Relaxed crystal structures

Sr6HfO8 (Fm-3m), relaxed in r2SCAN0:
{"group": "Fm-3m", "cell": {"a": 10.093}, "sites": [["Sr", "24d", 0, 0.25, 0.25], ["Hf", "4a", 0, 0, 0], ["O", "8c", 0.25, 0.25, 0.25], ["O", "24e", 0.2096, 0, 0]]}

Sr23CuHf4O32 (Cm), relaxed in r2SCAN0:
{"group": "Cm", "cell": {"a": 14.306, "b": 14.268, "c": 10.064, "beta": 90.18}, "sites": [["Sr", "2a", 0, 0, 0], ["Sr", "2a", 0.0029, 0, 0.5011], ["Sr", "2a", 0.4958, 0, 0.0044], ["Sr", "4b", 0.1229, 0.378, 0.7512], ["Sr", "4b", 0.1268, 0.1244, 0.752], ["Sr", "4b", 0.1279, 0.1233, 0.2485], ["Sr", "4b", 0.1307, 0.3724, 0.2416], ["Sr", "4b", 0.2434, 0.2488, 0.5019], ["Sr", "4b", 0.2537, 0.2446, 0.9985], ["Sr", "4b", 0.3758, 0.3733, 0.752], ["Sr", "4b", 0.3781, 0.3733, 0.2499], ["Sr", "4b", 0.3803, 0.1255, 0.2657], ["Sr", "4b", 0.3811, 0.1225, 0.7383], ["Cu", "2a", 0.556, 0, 0.4529], ["Hf", "2a", 0.2505, 0, 0.5009], ["Hf", "2a", 0.7576, 0, 0.5006], ["Hf", "4b", 0.0013, 0.2508, 0.0005], ["O", "2a", 0.0006, 0, 0.2504], ["O", "2a", 0.2514, 0, 0.7105], ["O", "2a", 0.2532, 0, 0.2904], ["O", "2a", 0.5019, 0, 0.768], ["O", "2a", 0.506, 0, 0.2735], ["O", "2a", 0.7521, 0, 0.7077], ["O", "2a", 0.7526, 0, 0.291], ["O", "2a", 0.9999, 0, 0.7507], ["O", "4b", 0.0016, 0.2499, 0.7908], ["O", "4b", 0.0041, 0.2501, 0.2116], ["O", "4b", 0.1055, 0.1444, 0.0006], ["O", "4b", 0.1064, 0.355, 0.001], ["O", "4b", 0.1391, 0.402, 0.4984], ["O", "4b", 0.1411, 0.1042, 0.4999], ["O", "4b", 0.2501, 0.2506, 0.7498], ["O", "4b", 0.2521, 0.2498, 0.2514], ["O", "4b", 0.3438, 0.1113, 0.5013], ["O", "4b", 0.3528, 0.3937, 0.5004], ["O", "4b", 0.3961, 0.3537, 0.0013], ["O", "4b", 0.3977, 0.145, 0.0043]]}

Sr23Hf4TiO32 (Cmmm), relaxed in r2SCAN0:
{"group": "Cmmm", "cell": {"a": 14.091, "b": 14.3, "c": 10.064}, "sites": [["Sr", "2a", 0, 0, 0], ["Sr", "2b", 0.5, 0, 0], ["Sr", "2c", 0.5, 0, 0.5], ["Sr", "4e", 0.25, 0.25, 0], ["Sr", "4f", 0.25, 0.25, 0.5], ["Sr", "16r", 0.1215, 0.1246, 0.2542], ["Sr", "16r", 0.1265, 0.3756, 0.2489], ["Hf", "4h", 0.2447, 0, 0.5], ["Hf", "4i", 0, 0.2503, 0], ["Ti", "2d", 0, 0, 0.5], ["O", "4k", 0, 0, 0.2551], ["O", "4l", 0, 0.5, 0.2514], ["O", "8m", 0.25, 0.25, 0.2529], ["O", "8n", 0, 0.2523, 0.21], ["O", "8o", 0.2473, 0, 0.2912], ["O", "8p", 0.1046, 0.1454, 0], ["O", "8p", 0.106, 0.3558, 0], ["O", "8q", 0.1319, 0.0998, 0.5], ["O", "8q", 0.15, 0.3953, 0.5]]}

Sr23PbHf4O32 (Cmmm), relaxed in r2SCAN0:
{"group": "Cmmm", "cell": {"a": 14.28, "b": 14.288, "c": 10.092}, "sites": [["Sr", "2a", 0, 0, 0], ["Sr", "2b", 0.5, 0, 0], ["Sr", "2c", 0.5, 0, 0.5], ["Sr", "4e", 0.25, 0.25, 0], ["Sr", "4f", 0.25, 0.25, 0.5], ["Sr", "16r", 0.125, 0.1246, 0.2509], ["Sr", "16r", 0.125, 0.375, 0.2497], ["Pb", "2d", 0, 0, 0.5], ["Hf", "4g", 0.2499, 0, 0], ["Hf", "4j", 0, 0.2509, 0.5], ["O", "4k", 0, 0, 0.2465], ["O", "4l", 0, 0.5, 0.2499], ["O", "8m", 0.25, 0.25, 0.25], ["O", "8n", 0, 0.2497, 0.2907], ["O", "8o", 0.2501, 0, 0.2098], ["O", "8p", 0.1454, 0.1048, 0], ["O", "8p", 0.1452, 0.3953, 0], ["O", "8q", 0.1046, 0.3553, 0.5], ["O", "8q", 0.1061, 0.1471, 0.5]]}

Sr23BeHf4O32 (Cm), relaxed in r2SCAN0:
{"group": "Cm", "cell": {"a": 14.291, "b": 14.258, "c": 10.047, "beta": 90.73}, "sites": [["Sr", "2a", 0, 0, 0], ["Sr", "2a", 0.0028, 0, 0.5007], ["Sr", "2a", 0.4979, 0, 0.0061], ["Sr", "4b", 0.1206, 0.3786, 0.7467], ["Sr", "4b", 0.1258, 0.1247, 0.7524], ["Sr", "4b", 0.1315, 0.1223, 0.2472], ["Sr", "4b", 0.1352, 0.3716, 0.2389], ["Sr", "4b", 0.2412, 0.249, 0.5017], ["Sr", "4b", 0.2554, 0.2435, 0.9993], ["Sr", "4b", 0.3747, 0.3732, 0.7521], ["Sr", "4b", 0.3798, 0.1222, 0.7412], ["Sr", "4b", 0.3811, 0.3725, 0.2505], ["Sr", "4b", 0.3873, 0.1251, 0.2768], ["Be", "2a", 0.5782, 0, 0.4368], ["Hf", "2a", 0.2499, 0, 0.5032], ["Hf", "2a", 0.758, 0, 0.498], ["Hf", "4b", 0.0025, 0.2512, 0.0008], ["O", "2a", 0.003, 0, 0.25], ["O", "2a", 0.2502, 0, 0.713], ["O", "2a", 0.2579, 0, 0.2929], ["O", "2a", 0.5009, 0, 0.774], ["O", "2a", 0.5215, 0, 0.3002], ["O", "2a", 0.7505, 0, 0.7049], ["O", "2a", 0.7574, 0, 0.2874], ["O", "2a", 0.999, 0, 0.7505], ["O", "4b", 0.0006, 0.2502, 0.7905], ["O", "4b", 0.008, 0.25, 0.2122], ["O", "4b", 0.1064, 0.1441, 0.0004], ["O", "4b", 0.1077, 0.3551, 0.9988], ["O", "4b", 0.1341, 0.4097, 0.4859], ["O", "4b", 0.1399, 0.1039, 0.4993], ["O", "4b", 0.2484, 0.2514, 0.7498], ["O", "4b", 0.2563, 0.2482, 0.2527], ["O", "4b", 0.3409, 0.113, 0.5061], ["O", "4b", 0.3517, 0.3926, 0.5007], ["O", "4b", 0.397, 0.3531, 0.0015], ["O", "4b", 0.3997, 0.1442, 0.0079]]}

Sr23MgHf4O32 (Amm2), relaxed in r2SCAN0:
{"group": "Amm2", "cell": {"a": 10.01, "b": 14.262, "c": 14.261}, "sites": [["Sr", "2a", 0, 0, 0], ["Sr", "2a", 0, 0, 0.4993], ["Sr", "2b", 0.5, 0, 0.0015], ["Sr", "4d", 0, 0.2464, 0.2531], ["Sr", "4e", 0.5, 0.2494, 0.2456], ["Sr", "8f", 0.2488, 0.1241, 0.1273], ["Sr", "8f", 0.25, 0.126, 0.8763], ["Sr", "8f", 0.2511, 0.1249, 0.6264], ["Sr", "8f", 0.2622, 0.1243, 0.3803], ["Mg", "2b", 0.5, 0, 0.5332], ["Hf", "2b", 0.5, 0, 0.2518], ["Hf", "2b", 0.5, 0, 0.7519], ["Hf", "4d", 0, 0.2489, 0.5015], ["O", "4c", 0.2497, 0, 0.0006], ["O", "4c", 0.2832, 0, 0.5053], ["O", "4c", 0.2892, 0, 0.2526], ["O", "4c", 0.2898, 0, 0.7517], ["O", "4d", 0, 0.1423, 0.3986], ["O", "4d", 0, 0.1425, 0.6054], ["O", "4d", 0, 0.1455, 0.1058], ["O", "4d", 0, 0.147, 0.8962], ["O", "4e", 0.5, 0.0994, 0.6382], ["O", "4e", 0.5, 0.1041, 0.1433], ["O", "4e", 0.5, 0.1057, 0.852], ["O", "4e", 0.5, 0.109, 0.3493], ["O", "8f", 0.2108, 0.25, 0.0024], ["O", "8f", 0.2509, 0.2498, 0.2515]]}

Sr23Hf4VO32 (Cmmm), relaxed in r2SCAN0:
{"group": "Cmmm", "cell": {"a": 14.116, "b": 14.295, "c": 10.037}, "sites": [["Sr", "2a", 0, 0, 0], ["Sr", "2b", 0.5, 0, 0], ["Sr", "2c", 0.5, 0, 0.5], ["Sr", "4e", 0.25, 0.25, 0], ["Sr", "4f", 0.25, 0.25, 0.5], ["Sr", "16r", 0.1217, 0.1249, 0.2555], ["Sr", "16r", 0.1264, 0.3756, 0.2492], ["Hf", "4h", 0.2449, 0, 0.5], ["Hf", "4i", 0, 0.25, 0], ["V", "2d", 0, 0, 0.5], ["O", "4k", 0, 0, 0.2662], ["O", "4l", 0, 0.5, 0.2509], ["O", "8m", 0.25, 0.25, 0.2525], ["O", "8n", 0, 0.2519, 0.2103], ["O", "8o", 0.2476, 0, 0.2905], ["O", "8p", 0.1041, 0.1443, 0], ["O", "8p", 0.1058, 0.3552, 0], ["O", "8q", 0.1341, 0.1004, 0.5], ["O", "8q", 0.1493, 0.3952, 0.5]]}

Sr23ScHf4O32 (Cmmm), relaxed in r2SCAN0:
{"group": "Cmmm", "cell": {"a": 14.067, "b": 14.325, "c": 10.052}, "sites": [["Sr", "2a", 0, 0, 0], ["Sr", "2b", 0.5, 0, 0], ["Sr", "2c", 0.5, 0, 0.5], ["Sr", "4e", 0.25, 0.25, 0], ["Sr", "4f", 0.25, 0.25, 0.5], ["Sr", "16r", 0.1223, 0.1258, 0.2532], ["Sr", "16r", 0.1266, 0.3759, 0.2489], ["Sc", "2d", 0, 0, 0.5], ["Hf", "4h", 0.2439, 0, 0.5], ["Hf", "4i", 0, 0.2504, 0], ["O", "4k", 0, 0, 0.2777], ["O", "4l", 0, 0.5, 0.2513], ["O", "8m", 0.25, 0.25, 0.2534], ["O", "8n", 0, 0.2519, 0.2099], ["O", "8o", 0.2464, 0, 0.2911], ["O", "8p", 0.1043, 0.1438, 0], ["O", "8p", 0.1059, 0.355, 0], ["O", "8q", 0.127, 0.0974, 0.5], ["O", "8q", 0.1517, 0.3955, 0.5]]}

Sr23CaHf4O32 (Cmmm), relaxed in r2SCAN0:
{"group": "Cmmm", "cell": {"a": 14.207, "b": 14.28, "c": 10.068}, "sites": [["Sr", "2a", 0, 0, 0], ["Sr", "2b", 0.5, 0, 0], ["Sr", "2c", 0.5, 0, 0.5], ["Sr", "4e", 0.25, 0.25, 0], ["Sr", "4f", 0.25, 0.25, 0.5], ["Sr", "16r", 0.1238, 0.125, 0.252], ["Sr", "16r", 0.1256, 0.3752, 0.2498], ["Ca", "2d", 0, 0, 0.5], ["Hf", "4h", 0.2476, 0, 0.5], ["Hf", "4i", 0, 0.25, 0], ["O", "4k", 0, 0, 0.2574], ["O", "4l", 0, 0.5, 0.2504], ["O", "8m", 0.25, 0.25, 0.251], ["O", "8n", 0, 0.2508, 0.2099], ["O", "8o", 0.249, 0, 0.2904], ["O", "8p", 0.1045, 0.1447, 0], ["O", "8p", 0.1052, 0.3549, 0], ["O", "8q", 0.1405, 0.1032, 0.5], ["O", "8q", 0.147, 0.3952, 0.5]]}

Sr23BeHf4O32 (Cm), relaxed in PBEsol:
{"group": "Cm", "cell": {"a": 14.251, "b": 14.215, "c": 10.017, "beta": 90.69}, "sites": [["Sr", "2a", 0, 0, 0], ["Sr", "2a", 0.0032, 0, 0.5006], ["Sr", "2a", 0.4972, 0, 0.0056], ["Sr", "4b", 0.121, 0.3786, 0.7472], ["Sr", "4b", 0.1261, 0.1247, 0.7527], ["Sr", "4b", 0.1315, 0.1224, 0.2469], ["Sr", "4b", 0.1351, 0.3719, 0.2387], ["Sr", "4b", 0.241, 0.2492, 0.5017], ["Sr", "4b", 0.2558, 0.2434, 0.9993], ["Sr", "4b", 0.375, 0.3733, 0.752], ["Sr", "4b", 0.3801, 0.1224, 0.7404], ["Sr", "4b", 0.3811, 0.3726, 0.2505], ["Sr", "4b", 0.3872, 0.1251, 0.2769], ["Be", "2a", 0.5779, 0, 0.4378], ["Hf", "2a", 0.2497, 0, 0.503], ["Hf", "2a", 0.7584, 0, 0.4981], ["Hf", "4b", 0.0026, 0.2513, 0.0007], ["O", "2a", 0.0032, 0, 0.25], ["O", "2a", 0.2508, 0, 0.7138], ["O", "2a", 0.2583, 0, 0.2918], ["O", "2a", 0.5009, 0, 0.7739], ["O", "2a", 0.5208, 0, 0.2995], ["O", "2a", 0.751, 0, 0.7064], ["O", "2a", 0.7576, 0, 0.2865], ["O", "2a", 0.9994, 0, 0.7506], ["O", "4b", 0.001, 0.2502, 0.7892], ["O", "4b", 0.0081, 0.25, 0.2131], ["O", "4b", 0.107, 0.1436, 0.0003], ["O", "4b", 0.1082, 0.3558, 0.9986], ["O", "4b", 0.134, 0.4086, 0.487], ["O", "4b", 0.1394, 0.1042, 0.4993], ["O", "4b", 0.2487, 0.2514, 0.75], ["O", "4b", 0.2563, 0.2483, 0.2527], ["O", "4b", 0.3411, 0.1138, 0.5058], ["O", "4b", 0.3524, 0.392, 0.5007], ["O", "4b", 0.3966, 0.3536, 0.0014], ["O", "4b", 0.399, 0.1439, 0.0074]]}
